Relaxed structures from a DFT study of an adlayer of NH3 on Ru(0001)

They can include metastable forms and reference structures, such as a clean host or a free molecule. Learned potentials proposed many of the starting structures, and made any amorphous part.

A slab (H3NRu64), relaxed in rev-vdW-DF2 with the first 32 atoms held:
68
Lattice="10.8425 0 0 -5.4212 9.3898 0 0 0 22.5" pbc="T T F"
Ru 0 1.565 6
Ru 2.711 1.565 6
Ru 5.421 1.565 6
Ru 8.132 1.565 6
Ru -1.355 3.912 6
Ru 1.355 3.912 6
Ru 4.066 3.912 6
Ru 6.777 3.912 6
Ru -2.711 6.26 6
Ru 0 6.26 6
Ru 2.711 6.26 6
Ru 5.421 6.26 6
Ru -4.066 8.607 6
Ru -1.355 8.607 6
Ru 1.355 8.607 6
Ru 4.066 8.607 6
Ru 1.355 0.783 8.138
Ru 4.066 0.783 8.138
Ru 6.777 0.783 8.138
Ru 9.487 0.783 8.138
Ru 0 3.13 8.138
Ru 2.711 3.13 8.138
Ru 5.421 3.13 8.138
Ru 8.132 3.13 8.138
Ru -1.355 5.477 8.138
Ru 1.355 5.477 8.138
Ru 4.066 5.477 8.138
Ru 6.777 5.477 8.138
Ru -2.711 7.825 8.138
Ru 0 7.825 8.138
Ru 2.711 7.825 8.138
Ru 5.421 7.825 8.138
Ru 0.005 1.56 10.27
Ru 2.718 1.56 10.271
Ru 5.428 1.561 10.271
Ru 8.139 1.562 10.271
Ru -1.349 3.907 10.271
Ru 1.363 3.908 10.264
Ru 4.074 3.908 10.271
Ru 6.784 3.907 10.261
Ru -2.706 6.257 10.268
Ru 0.008 6.257 10.271
Ru 2.717 6.258 10.27
Ru 5.43 6.256 10.27
Ru -4.059 8.602 10.27
Ru -1.347 8.603 10.261
Ru 1.362 8.603 10.271
Ru 4.072 8.604 10.262
Ru 1.358 0.777 12.334
Ru 4.043 0.78 12.325
Ru 9.515 0.781 12.326
Ru 0 3.126 12.332
Ru 2.718 3.125 12.332
Ru 5.413 3.15 12.326
Ru 8.15 3.151 12.326
Ru -1.355 5.477 12.333
Ru 1.359 5.48 12.332
Ru 4.072 5.478 12.334
Ru 6.779 5.466 12.335
Ru -2.699 7.828 12.335
Ru -0.009 7.799 12.327
Ru 2.726 7.801 12.325
Ru 5.417 7.827 12.335
Ru 6.78 0.78 12.39
N 6.78 0.781 14.593
H 5.917 1.205 14.948
H 7.578 1.318 14.949
H 1.424 9.212 14.953

A slab (H6N2Ru64), relaxed in rev-vdW-DF2 with the first 32 atoms held:
72
Lattice="10.8425 0 0 -5.4212 9.3898 0 0 0 22.5" pbc="T T F"
Ru 0 1.565 6
Ru 2.711 1.565 6
Ru 5.421 1.565 6
Ru 8.132 1.565 6
Ru -1.355 3.912 6
Ru 1.355 3.912 6
Ru 4.066 3.912 6
Ru 6.777 3.912 6
Ru -2.711 6.26 6
Ru 0 6.26 6
Ru 2.711 6.26 6
Ru 5.421 6.26 6
Ru -4.066 8.607 6
Ru -1.355 8.607 6
Ru 1.355 8.607 6
Ru 4.066 8.607 6
Ru 1.355 0.783 8.138
Ru 4.066 0.783 8.138
Ru 6.777 0.783 8.138
Ru 9.487 0.783 8.138
Ru 0 3.13 8.138
Ru 2.711 3.13 8.138
Ru 5.421 3.13 8.138
Ru 8.132 3.13 8.138
Ru -1.355 5.477 8.138
Ru 1.355 5.477 8.138
Ru 4.066 5.477 8.138
Ru 6.777 5.477 8.138
Ru -2.711 7.825 8.138
Ru 0 7.825 8.138
Ru 2.711 7.825 8.138
Ru 5.421 7.825 8.138
Ru 0.005 1.561 10.271
Ru 2.718 1.561 10.272
Ru 5.426 1.56 10.271
Ru 8.139 1.561 10.272
Ru -1.348 3.906 10.272
Ru 1.363 3.907 10.257
Ru 4.073 3.906 10.272
Ru 6.785 3.907 10.257
Ru -2.707 6.259 10.27
Ru 0.01 6.257 10.272
Ru 2.714 6.259 10.27
Ru 5.431 6.257 10.272
Ru -4.059 8.6 10.271
Ru -1.348 8.604 10.254
Ru 1.362 8.6 10.271
Ru 4.073 8.604 10.254
Ru 4.07 0.779 12.318
Ru 9.491 0.779 12.318
Ru -0.013 3.146 12.325
Ru 2.733 3.147 12.327
Ru 5.409 3.147 12.325
Ru 8.153 3.148 12.327
Ru -1.352 5.478 12.334
Ru 1.358 5.47 12.336
Ru 4.069 5.478 12.334
Ru 6.78 5.469 12.336
Ru -2.687 7.808 12.329
Ru -0.016 7.804 12.329
Ru 2.734 7.807 12.328
Ru 5.404 7.805 12.329
Ru 1.358 0.777 12.385
Ru 6.779 0.776 12.385
N 1.36 0.782 14.588
N 6.783 0.782 14.588
H 2.25 1.159 14.931
H 7.672 1.159 14.931
H 0.595 1.371 14.934
H 6.017 1.37 14.934
H -4.182 9.218 14.943
H 1.242 9.218 14.943

A slab (H6N2Ru64), relaxed in rev-vdW-DF2 with the first 32 atoms held:
72
Lattice="10.8425 0 0 -5.4212 9.3898 0 0 0 22.5" pbc="T T F"
Ru 0 1.565 6
Ru 2.711 1.565 6
Ru 5.421 1.565 6
Ru 8.132 1.565 6
Ru -1.355 3.912 6
Ru 1.355 3.912 6
Ru 4.066 3.912 6
Ru 6.777 3.912 6
Ru -2.711 6.26 6
Ru 0 6.26 6
Ru 2.711 6.26 6
Ru 5.421 6.26 6
Ru -4.066 8.607 6
Ru -1.355 8.607 6
Ru 1.355 8.607 6
Ru 4.066 8.607 6
Ru 1.355 0.783 8.138
Ru 4.066 0.783 8.138
Ru 6.777 0.783 8.138
Ru 9.487 0.783 8.138
Ru 0 3.13 8.138
Ru 2.711 3.13 8.138
Ru 5.421 3.13 8.138
Ru 8.132 3.13 8.138
Ru -1.355 5.477 8.138
Ru 1.355 5.477 8.138
Ru 4.066 5.477 8.138
Ru 6.777 5.477 8.138
Ru -2.711 7.825 8.138
Ru 0 7.825 8.138
Ru 2.711 7.825 8.138
Ru 5.421 7.825 8.138
Ru 0.004 1.563 10.264
Ru 2.718 1.561 10.271
Ru 5.429 1.56 10.262
Ru 8.142 1.559 10.272
Ru -1.345 3.907 10.272
Ru 1.359 3.906 10.264
Ru 4.074 3.907 10.272
Ru 6.782 3.909 10.266
Ru -2.703 6.256 10.262
Ru 0.008 6.256 10.271
Ru 2.717 6.256 10.263
Ru 5.43 6.256 10.272
Ru -4.059 8.603 10.271
Ru -1.352 8.605 10.262
Ru 1.363 8.603 10.271
Ru 4.073 8.607 10.264
Ru 4.104 0.788 12.328
Ru 6.771 0.752 12.329
Ru 9.479 0.759 12.323
Ru 0.016 3.148 12.324
Ru 2.724 3.149 12.328
Ru 5.394 3.124 12.324
Ru -1.332 5.498 12.328
Ru 1.355 5.464 12.335
Ru 4.072 5.474 12.333
Ru 6.768 5.503 12.325
Ru -2.696 7.789 12.328
Ru -0.008 7.83 12.336
Ru 2.722 7.832 12.335
Ru 5.412 7.804 12.328
Ru 1.359 0.78 12.386
Ru 8.134 3.128 12.382
N 1.419 0.746 14.588
N 8.083 3.157 14.584
H 0.595 0.255 14.95
H 2.264 0.258 14.906
H 1.432 1.705 14.95
H 8.114 2.197 14.943
H 7.221 3.607 14.909
H -1.954 3.68 14.943

A slab (H6N2Ru64), relaxed in rev-vdW-DF2 with the first 32 atoms held:
72
Lattice="10.8425 0 0 -5.4212 9.3898 0 0 0 22.5" pbc="T T F"
Ru 0 1.565 6
Ru 2.711 1.565 6
Ru 5.421 1.565 6
Ru 8.132 1.565 6
Ru -1.355 3.912 6
Ru 1.355 3.912 6
Ru 4.066 3.912 6
Ru 6.777 3.912 6
Ru -2.711 6.26 6
Ru 0 6.26 6
Ru 2.711 6.26 6
Ru 5.421 6.26 6
Ru -4.066 8.607 6
Ru -1.355 8.607 6
Ru 1.355 8.607 6
Ru 4.066 8.607 6
Ru 1.355 0.783 8.138
Ru 4.066 0.783 8.138
Ru 6.777 0.783 8.138
Ru 9.487 0.783 8.138
Ru 0 3.13 8.138
Ru 2.711 3.13 8.138
Ru 5.421 3.13 8.138
Ru 8.132 3.13 8.138
Ru -1.355 5.477 8.138
Ru 1.355 5.477 8.138
Ru 4.066 5.477 8.138
Ru 6.777 5.477 8.138
Ru -2.711 7.825 8.138
Ru 0 7.825 8.138
Ru 2.711 7.825 8.138
Ru 5.421 7.825 8.138
Ru 0.004 1.563 10.264
Ru 2.718 1.561 10.271
Ru 5.428 1.56 10.262
Ru 8.142 1.559 10.272
Ru -1.345 3.907 10.272
Ru 1.359 3.906 10.264
Ru 4.074 3.907 10.272
Ru 6.782 3.909 10.266
Ru -2.703 6.256 10.262
Ru 0.008 6.256 10.271
Ru 2.717 6.256 10.263
Ru 5.43 6.256 10.272
Ru -4.059 8.603 10.271
Ru -1.351 8.605 10.262
Ru 1.362 8.603 10.271
Ru 4.073 8.607 10.264
Ru 4.104 0.788 12.328
Ru 6.771 0.752 12.328
Ru 9.479 0.759 12.324
Ru 0.016 3.148 12.324
Ru 2.724 3.149 12.328
Ru 5.395 3.124 12.325
Ru -1.332 5.498 12.328
Ru 1.355 5.464 12.335
Ru 4.072 5.474 12.333
Ru 6.768 5.504 12.325
Ru -2.696 7.789 12.328
Ru -0.008 7.83 12.336
Ru 2.722 7.832 12.335
Ru 5.412 7.804 12.328
Ru 1.359 0.78 12.386
Ru 8.134 3.128 12.382
N 1.419 0.744 14.588
N 8.085 3.159 14.584
H 2.244 0.225 14.906
H 0.576 0.286 14.95
H 1.467 1.702 14.95
H 8.057 2.199 14.943
H -1.923 3.633 14.943
H 7.251 3.661 14.909

A slab (H6N2Ru64), relaxed in rev-vdW-DF2 with the first 32 atoms held:
72
Lattice="10.8425 0 0 -5.4212 9.3898 0 0 0 22.5" pbc="T T F"
Ru 0 1.565 6
Ru 2.711 1.565 6
Ru 5.421 1.565 6
Ru 8.132 1.565 6
Ru -1.355 3.912 6
Ru 1.355 3.912 6
Ru 4.066 3.912 6
Ru 6.777 3.912 6
Ru -2.711 6.26 6
Ru 0 6.26 6
Ru 2.711 6.26 6
Ru 5.421 6.26 6
Ru -4.066 8.607 6
Ru -1.355 8.607 6
Ru 1.355 8.607 6
Ru 4.066 8.607 6
Ru 1.355 0.783 8.138
Ru 4.066 0.783 8.138
Ru 6.777 0.783 8.138
Ru 9.487 0.783 8.138
Ru 0 3.13 8.138
Ru 2.711 3.13 8.138
Ru 5.421 3.13 8.138
Ru 8.132 3.13 8.138
Ru -1.355 5.477 8.138
Ru 1.355 5.477 8.138
Ru 4.066 5.477 8.138
Ru 6.777 5.477 8.138
Ru -2.711 7.825 8.138
Ru 0 7.825 8.138
Ru 2.711 7.825 8.138
Ru 5.421 7.825 8.138
Ru 0.007 1.558 10.271
Ru 2.718 1.561 10.255
Ru 5.428 1.558 10.271
Ru 8.139 1.562 10.255
Ru -1.35 3.908 10.271
Ru 1.363 3.908 10.272
Ru 4.071 3.908 10.271
Ru 6.784 3.908 10.272
Ru -2.703 6.254 10.271
Ru 0.008 6.255 10.258
Ru 2.718 6.254 10.271
Ru 5.429 6.255 10.257
Ru -4.062 8.606 10.269
Ru -1.346 8.604 10.272
Ru 1.359 8.606 10.269
Ru 4.075 8.604 10.271
Ru 1.379 0.764 12.328
Ru 4.049 0.762 12.33
Ru 6.801 0.765 12.328
Ru 9.471 0.762 12.329
Ru 2.713 3.127 12.318
Ru 8.135 3.127 12.318
Ru -1.369 5.493 12.326
Ru 1.378 5.494 12.326
Ru 4.053 5.494 12.325
Ru 6.799 5.495 12.326
Ru -2.707 7.826 12.334
Ru 0.004 7.817 12.336
Ru 2.713 7.826 12.334
Ru 5.425 7.817 12.335
Ru 0.003 3.124 12.385
Ru 5.424 3.124 12.385
N 0.004 3.115 14.587
N 5.423 3.137 14.588
H 5.468 2.176 14.944
H -0.84 2.645 14.931
H 0.829 2.612 14.929
H 4.567 3.584 14.931
H 6.234 3.662 14.931
H 0.023 4.077 14.942

A slab (H9N3Ru64), relaxed in rev-vdW-DF2 with the first 32 atoms held:
76
Lattice="10.8425 0 0 -5.4212 9.3898 0 0 0 22.5" pbc="T T F"
Ru 0 1.565 6
Ru 2.711 1.565 6
Ru 5.421 1.565 6
Ru 8.132 1.565 6
Ru -1.355 3.912 6
Ru 1.355 3.912 6
Ru 4.066 3.912 6
Ru 6.777 3.912 6
Ru -2.711 6.26 6
Ru 0 6.26 6
Ru 2.711 6.26 6
Ru 5.421 6.26 6
Ru -4.066 8.607 6
Ru -1.355 8.607 6
Ru 1.355 8.607 6
Ru 4.066 8.607 6
Ru 1.355 0.783 8.138
Ru 4.066 0.783 8.138
Ru 6.777 0.783 8.138
Ru 9.487 0.783 8.138
Ru 0 3.13 8.138
Ru 2.711 3.13 8.138
Ru 5.421 3.13 8.138
Ru 8.132 3.13 8.138
Ru -1.355 5.477 8.138
Ru 1.355 5.477 8.138
Ru 4.066 5.477 8.138
Ru 6.777 5.477 8.138
Ru -2.711 7.825 8.138
Ru 0 7.825 8.138
Ru 2.711 7.825 8.138
Ru 5.421 7.825 8.138
Ru 0.005 1.568 10.267
Ru 2.718 1.565 10.272
Ru 5.43 1.561 10.263
Ru 8.14 1.559 10.271
Ru -1.341 3.906 10.266
Ru 1.356 3.904 10.267
Ru 4.071 3.906 10.266
Ru 6.781 3.91 10.266
Ru -2.701 6.255 10.264
Ru 0.004 6.255 10.272
Ru 2.719 6.257 10.265
Ru 5.428 6.255 10.273
Ru -4.059 8.601 10.266
Ru -1.351 8.606 10.262
Ru 1.361 8.601 10.263
Ru 4.073 8.607 10.264
Ru 6.771 0.74 12.329
Ru 4.106 0.794 12.329
Ru 9.482 0.769 12.325
Ru 0.003 3.128 12.328
Ru 2.729 3.126 12.327
Ru 5.387 3.128 12.327
Ru -1.357 5.491 12.326
Ru 4.097 5.468 12.327
Ru 6.771 5.504 12.327
Ru -2.69 7.788 12.327
Ru -0.025 7.848 12.329
Ru 5.404 7.8 12.326
Ru 2.738 7.856 12.326
Ru 1.36 0.777 12.38
Ru 8.134 3.128 12.38
Ru 1.362 5.476 12.38
N 1.416 0.678 14.584
N 8.014 3.122 14.582
N 1.423 5.587 14.583
H 2.341 0.971 14.915
H 7.979 2.154 14.919
H 7.167 3.617 14.882
H 0.524 5.936 14.931
H 2.171 6.227 14.875
H -4.188 9.106 14.891
H 0.698 1.3 14.967
H -2.004 3.593 14.968
H 1.608 4.655 14.966

A slab (H9N3Ru64), relaxed in rev-vdW-DF2 with the first 32 atoms held:
76
Lattice="10.8425 0 0 -5.4212 9.3898 0 0 0 22.5" pbc="T T F"
Ru 0 1.565 6
Ru 2.711 1.565 6
Ru 5.421 1.565 6
Ru 8.132 1.565 6
Ru -1.355 3.912 6
Ru 1.355 3.912 6
Ru 4.066 3.912 6
Ru 6.777 3.912 6
Ru -2.711 6.26 6
Ru 0 6.26 6
Ru 2.711 6.26 6
Ru 5.421 6.26 6
Ru -4.066 8.607 6
Ru -1.355 8.607 6
Ru 1.355 8.607 6
Ru 4.066 8.607 6
Ru 1.355 0.783 8.138
Ru 4.066 0.783 8.138
Ru 6.777 0.783 8.138
Ru 9.487 0.783 8.138
Ru 0 3.13 8.138
Ru 2.711 3.13 8.138
Ru 5.421 3.13 8.138
Ru 8.132 3.13 8.138
Ru -1.355 5.477 8.138
Ru 1.355 5.477 8.138
Ru 4.066 5.477 8.138
Ru 6.777 5.477 8.138
Ru -2.711 7.825 8.138
Ru 0 7.825 8.138
Ru 2.711 7.825 8.138
Ru 5.421 7.825 8.138
Ru 1.363 3.908 10.25
Ru 6.785 3.907 10.25
Ru -1.347 8.603 10.245
Ru 0.005 1.562 10.272
Ru 2.72 1.563 10.274
Ru 5.423 1.563 10.271
Ru 8.14 1.561 10.273
Ru -1.348 3.907 10.273
Ru 4.074 3.904 10.274
Ru -2.708 6.259 10.271
Ru 0.01 6.258 10.273
Ru 2.712 6.259 10.27
Ru 5.432 6.257 10.274
Ru -4.059 8.601 10.274
Ru 1.362 8.6 10.273
Ru 4.074 8.603 10.25
Ru 4.068 0.768 12.32
Ru 9.49 0.785 12.318
Ru -0.001 3.126 12.318
Ru 8.142 3.124 12.319
Ru 2.724 3.152 12.33
Ru 5.418 3.151 12.329
Ru 1.382 5.47 12.328
Ru 4.068 5.476 12.335
Ru 6.757 5.47 12.329
Ru -2.697 7.83 12.32
Ru -0.005 7.828 12.322
Ru 2.73 7.806 12.328
Ru 5.409 7.803 12.33
Ru 1.36 0.78 12.382
Ru 6.777 0.779 12.381
Ru -1.352 5.479 12.381
N 1.349 0.789 14.587
N 6.785 0.781 14.585
N -1.349 5.47 14.585
H 5.931 1.231 14.931
H 0.498 1.257 14.916
H 2.172 1.292 14.931
H 7.603 1.302 14.917
H -1.404 4.501 14.917
H -0.484 5.901 14.929
H -2.157 5.997 14.932
H -4.057 9.214 14.933
H 1.409 9.206 14.929

A slab (H9N3Ru64), relaxed in rev-vdW-DF2 with the first 32 atoms held:
76
Lattice="10.8425 0 0 -5.4212 9.3898 0 0 0 22.5" pbc="T T F"
Ru 0 1.565 6
Ru 2.711 1.565 6
Ru 5.421 1.565 6
Ru 8.132 1.565 6
Ru -1.355 3.912 6
Ru 1.355 3.912 6
Ru 4.066 3.912 6
Ru 6.777 3.912 6
Ru -2.711 6.26 6
Ru 0 6.26 6
Ru 2.711 6.26 6
Ru 5.421 6.26 6
Ru -4.066 8.607 6
Ru -1.355 8.607 6
Ru 1.355 8.607 6
Ru 4.066 8.607 6
Ru 1.355 0.783 8.138
Ru 4.066 0.783 8.138
Ru 6.777 0.783 8.138
Ru 9.487 0.783 8.138
Ru 0 3.13 8.138
Ru 2.711 3.13 8.138
Ru 5.421 3.13 8.138
Ru 8.132 3.13 8.138
Ru -1.355 5.477 8.138
Ru 1.355 5.477 8.138
Ru 4.066 5.477 8.138
Ru 6.777 5.477 8.138
Ru -2.711 7.825 8.138
Ru 0 7.825 8.138
Ru 2.711 7.825 8.138
Ru 5.421 7.825 8.138
Ru 0.007 1.561 10.272
Ru 2.717 1.564 10.264
Ru 5.432 1.559 10.272
Ru 8.133 1.564 10.265
Ru -1.349 3.906 10.255
Ru 1.365 3.906 10.273
Ru 4.069 3.91 10.26
Ru 6.787 3.906 10.273
Ru -2.702 6.257 10.273
Ru 0.003 6.258 10.266
Ru 2.721 6.255 10.272
Ru 5.425 6.255 10.264
Ru -4.06 8.604 10.258
Ru -1.348 8.601 10.273
Ru 1.364 8.605 10.255
Ru 4.073 8.603 10.272
Ru 6.769 0.749 12.326
Ru 1.392 0.792 12.328
Ru 4.059 0.758 12.329
Ru 0.004 3.124 12.321
Ru 2.698 3.104 12.323
Ru 8.159 3.153 12.325
Ru -1.38 5.463 12.327
Ru 4.08 5.503 12.322
Ru 6.794 5.495 12.33
Ru -2.715 7.827 12.338
Ru 2.717 7.825 12.321
Ru 5.431 7.788 12.328
Ru 0 7.854 12.327
Ru 9.488 0.782 12.382
Ru 5.422 3.13 12.379
Ru 1.355 5.477 12.377
N 9.555 0.741 14.586
N 5.426 3.138 14.583
N 1.31 5.501 14.582
H 10.383 0.222 14.895
H 8.71 0.281 14.941
H 9.602 1.702 14.94
H 4.706 2.497 14.931
H 6.346 2.837 14.923
H 5.237 4.089 14.918
H 1.352 4.537 14.93
H 0.443 5.944 14.905
H 2.115 6.031 14.93

A slab (H9N3Ru64), relaxed in rev-vdW-DF2 with the first 32 atoms held:
76
Lattice="10.8425 0 0 -5.4212 9.3898 0 0 0 22.5" pbc="T T F"
Ru 0 1.565 6
Ru 2.711 1.565 6
Ru 5.421 1.565 6
Ru 8.132 1.565 6
Ru -1.355 3.912 6
Ru 1.355 3.912 6
Ru 4.066 3.912 6
Ru 6.777 3.912 6
Ru -2.711 6.26 6
Ru 0 6.26 6
Ru 2.711 6.26 6
Ru 5.421 6.26 6
Ru -4.066 8.607 6
Ru -1.355 8.607 6
Ru 1.355 8.607 6
Ru 4.066 8.607 6
Ru 1.355 0.783 8.138
Ru 4.066 0.783 8.138
Ru 6.777 0.783 8.138
Ru 9.487 0.783 8.138
Ru 0 3.13 8.138
Ru 2.711 3.13 8.138
Ru 5.421 3.13 8.138
Ru 8.132 3.13 8.138
Ru -1.355 5.477 8.138
Ru 1.355 5.477 8.138
Ru 4.066 5.477 8.138
Ru 6.777 5.477 8.138
Ru -2.711 7.825 8.138
Ru 0 7.825 8.138
Ru 2.711 7.825 8.138
Ru 5.421 7.825 8.138
Ru 0.007 1.561 10.272
Ru 2.717 1.564 10.264
Ru 5.431 1.559 10.273
Ru 8.133 1.565 10.265
Ru -1.349 3.906 10.256
Ru 1.365 3.906 10.272
Ru 4.069 3.911 10.26
Ru 6.787 3.906 10.272
Ru -2.702 6.257 10.273
Ru 0.003 6.258 10.266
Ru 2.721 6.255 10.273
Ru 5.425 6.255 10.264
Ru -4.06 8.604 10.258
Ru -1.348 8.601 10.274
Ru 1.364 8.605 10.255
Ru 4.073 8.603 10.272
Ru 6.77 0.747 12.325
Ru 1.392 0.792 12.328
Ru 4.059 0.759 12.33
Ru 0.003 3.124 12.321
Ru 2.696 3.105 12.322
Ru 8.157 3.153 12.326
Ru -1.38 5.463 12.327
Ru 4.082 5.501 12.323
Ru 6.794 5.496 12.329
Ru -2.714 7.827 12.338
Ru 2.717 7.824 12.321
Ru 5.432 7.789 12.328
Ru 0 7.854 12.327
Ru 9.488 0.782 12.382
Ru 5.422 3.129 12.379
Ru 1.355 5.477 12.378
N 9.557 0.747 14.585
N 5.417 3.119 14.583
N 1.312 5.504 14.582
H 8.747 0.227 14.94
H 10.42 0.287 14.895
H 9.535 1.709 14.94
H 6.089 2.421 14.92
H 4.48 2.874 14.918
H 5.68 4.047 14.932
H 1.294 4.54 14.93
H 0.475 6 14.906
H 2.149 5.982 14.93

A slab (H12N4Ru64), relaxed in rev-vdW-DF2 with the first 32 atoms held:
80
Lattice="10.8425 0 0 -5.4212 9.3898 0 0 0 22.5" pbc="T T F"
Ru 0 1.565 6
Ru 2.711 1.565 6
Ru 5.421 1.565 6
Ru 8.132 1.565 6
Ru -1.355 3.912 6
Ru 1.355 3.912 6
Ru 4.066 3.912 6
Ru 6.777 3.912 6
Ru -2.711 6.26 6
Ru 0 6.26 6
Ru 2.711 6.26 6
Ru 5.421 6.26 6
Ru -4.066 8.607 6
Ru -1.355 8.607 6
Ru 1.355 8.607 6
Ru 4.066 8.607 6
Ru 1.355 0.783 8.138
Ru 4.066 0.783 8.138
Ru 6.777 0.783 8.138
Ru 9.487 0.783 8.138
Ru 0 3.13 8.138
Ru 2.711 3.13 8.138
Ru 5.421 3.13 8.138
Ru 8.132 3.13 8.138
Ru -1.355 5.477 8.138
Ru 1.355 5.477 8.138
Ru 4.066 5.477 8.138
Ru 6.777 5.477 8.138
Ru -2.711 7.825 8.138
Ru 0 7.825 8.138
Ru 2.711 7.825 8.138
Ru 5.421 7.825 8.138
Ru -1.347 3.908 10.243
Ru 4.074 3.908 10.243
Ru -4.058 8.603 10.243
Ru 1.364 8.602 10.243
Ru 0.01 1.562 10.274
Ru 2.713 1.564 10.271
Ru 5.431 1.562 10.274
Ru 8.134 1.564 10.271
Ru 1.362 3.905 10.274
Ru 6.783 3.905 10.274
Ru -2.7 6.257 10.274
Ru 0.002 6.259 10.271
Ru 2.721 6.257 10.274
Ru 5.424 6.259 10.271
Ru -1.349 8.6 10.274
Ru 4.073 8.6 10.274
Ru 1.358 0.774 12.321
Ru 6.779 0.774 12.321
Ru 0 3.13 12.323
Ru 2.72 3.131 12.321
Ru 5.422 3.131 12.323
Ru 8.141 3.131 12.321
Ru -1.353 5.469 12.321
Ru 4.068 5.469 12.321
Ru -2.71 7.825 12.322
Ru 0.009 7.826 12.321
Ru 2.711 7.825 12.323
Ru 5.43 7.826 12.321
Ru 4.068 0.781 12.379
Ru 9.49 0.781 12.379
Ru 1.358 5.476 12.379
Ru 6.779 5.476 12.379
N 4.068 0.783 14.586
N 9.489 0.78 14.586
N 1.356 5.477 14.585
N 6.778 5.476 14.586
H 3.169 1.142 14.922
H 8.587 1.133 14.922
H -0.596 1.385 14.921
H 4.83 1.382 14.921
H 1.497 4.518 14.921
H 6.955 4.523 14.921
H 0.455 5.834 14.921
H 5.865 5.8 14.922
H -3.327 6.105 14.922
H 2.116 6.079 14.921
H -1.214 9.213 14.921
H 4.214 9.212 14.921

A slab (H12N4Ru64), relaxed in rev-vdW-DF2 with the first 32 atoms held:
80
Lattice="10.8425 0 0 -5.4212 9.3898 0 0 0 22.5" pbc="T T F"
Ru 0 1.565 6
Ru 2.711 1.565 6
Ru 5.421 1.565 6
Ru 8.132 1.565 6
Ru -1.355 3.912 6
Ru 1.355 3.912 6
Ru 4.066 3.912 6
Ru 6.777 3.912 6
Ru -2.711 6.26 6
Ru 0 6.26 6
Ru 2.711 6.26 6
Ru 5.421 6.26 6
Ru -4.066 8.607 6
Ru -1.355 8.607 6
Ru 1.355 8.607 6
Ru 4.066 8.607 6
Ru 1.355 0.783 8.138
Ru 4.066 0.783 8.138
Ru 6.777 0.783 8.138
Ru 9.487 0.783 8.138
Ru 0 3.13 8.138
Ru 2.711 3.13 8.138
Ru 5.421 3.13 8.138
Ru 8.132 3.13 8.138
Ru -1.355 5.477 8.138
Ru 1.355 5.477 8.138
Ru 4.066 5.477 8.138
Ru 6.777 5.477 8.138
Ru -2.711 7.825 8.138
Ru 0 7.825 8.138
Ru 2.711 7.825 8.138
Ru 5.421 7.825 8.138
Ru 0.002 1.564 10.262
Ru 2.72 1.559 10.273
Ru 5.427 1.562 10.257
Ru 8.142 1.56 10.273
Ru -1.346 3.906 10.273
Ru 1.36 3.909 10.257
Ru 4.076 3.907 10.273
Ru 6.778 3.911 10.262
Ru -2.705 6.257 10.257
Ru 0.01 6.254 10.273
Ru 2.712 6.259 10.262
Ru 5.431 6.254 10.273
Ru -4.056 8.602 10.273
Ru -1.354 8.606 10.262
Ru 1.365 8.601 10.273
Ru 4.071 8.604 10.257
Ru 9.474 0.749 12.324
Ru 4.088 0.811 12.324
Ru 6.782 0.78 12.322
Ru 2.715 3.127 12.322
Ru 5.409 3.094 12.325
Ru 0.025 3.158 12.325
Ru 1.342 5.444 12.324
Ru -1.35 5.474 12.322
Ru 6.799 5.506 12.324
Ru -2.723 7.79 12.325
Ru 5.426 7.822 12.322
Ru 2.735 7.853 12.325
Ru 1.354 0.783 12.376
Ru 8.131 3.131 12.376
Ru 4.064 5.478 12.376
Ru -0.001 7.826 12.376
N 1.35 0.77 14.582
N 8.14 3.142 14.582
N 4.061 5.462 14.583
N 0.007 7.837 14.582
H 2.092 0.146 14.917
H 0.44 0.429 14.911
H 1.515 1.722 14.925
H 7.395 2.526 14.925
H 9.05 2.808 14.917
H 7.984 4.101 14.91
H 4.793 4.827 14.916
H 3.146 5.133 14.91
H 4.239 6.412 14.927
H -0.751 7.236 14.924
H 0.909 7.485 14.918
H -0.131 8.799 14.91

A slab (H12N4Ru64), relaxed in rev-vdW-DF2 with the first 32 atoms held:
80
Lattice="10.8425 0 0 -5.4212 9.3898 0 0 0 22.5" pbc="T T F"
Ru 0 1.565 6
Ru 2.711 1.565 6
Ru 5.421 1.565 6
Ru 8.132 1.565 6
Ru -1.355 3.912 6
Ru 1.355 3.912 6
Ru 4.066 3.912 6
Ru 6.777 3.912 6
Ru -2.711 6.26 6
Ru 0 6.26 6
Ru 2.711 6.26 6
Ru 5.421 6.26 6
Ru -4.066 8.607 6
Ru -1.355 8.607 6
Ru 1.355 8.607 6
Ru 4.066 8.607 6
Ru 1.355 0.783 8.138
Ru 4.066 0.783 8.138
Ru 6.777 0.783 8.138
Ru 9.487 0.783 8.138
Ru 0 3.13 8.138
Ru 2.711 3.13 8.138
Ru 5.421 3.13 8.138
Ru 8.132 3.13 8.138
Ru -1.355 5.477 8.138
Ru 1.355 5.477 8.138
Ru 4.066 5.477 8.138
Ru 6.777 5.477 8.138
Ru -2.711 7.825 8.138
Ru 0 7.825 8.138
Ru 2.711 7.825 8.138
Ru 5.421 7.825 8.138
Ru -1.347 3.907 10.245
Ru 4.074 3.908 10.246
Ru -4.058 8.603 10.245
Ru 1.364 8.603 10.245
Ru 0.01 1.563 10.274
Ru 2.713 1.564 10.271
Ru 5.431 1.563 10.273
Ru 8.134 1.564 10.271
Ru 1.362 3.905 10.273
Ru 6.783 3.905 10.274
Ru -2.701 6.258 10.273
Ru 0.002 6.259 10.27
Ru 2.72 6.258 10.274
Ru 5.423 6.258 10.271
Ru -1.348 8.6 10.273
Ru 4.073 8.6 10.273
Ru 1.359 0.774 12.321
Ru 6.78 0.774 12.32
Ru 0 3.131 12.323
Ru 2.718 3.131 12.321
Ru 5.422 3.129 12.323
Ru 8.141 3.132 12.321
Ru -1.352 5.47 12.32
Ru 4.069 5.47 12.322
Ru -2.71 7.824 12.322
Ru 0.008 7.826 12.32
Ru 2.711 7.825 12.322
Ru 5.43 7.827 12.32
Ru 4.068 0.781 12.378
Ru 9.49 0.782 12.378
Ru 1.358 5.476 12.378
Ru 6.778 5.476 12.378
N 4.068 0.775 14.584
N 9.492 0.784 14.585
N 1.356 5.48 14.584
N 6.777 5.475 14.584
H 3.267 0.229 14.918
H 4.941 0.352 14.918
H -0.512 1.272 14.919
H 8.652 1.266 14.921
H 3.997 1.741 14.921
H 2.167 4.95 14.92
H 0.49 5.044 14.919
H 5.96 4.954 14.918
H 7.637 5.028 14.919
H 1.41 6.449 14.918
H 6.735 6.443 14.92
H 4.075 9.205 14.921
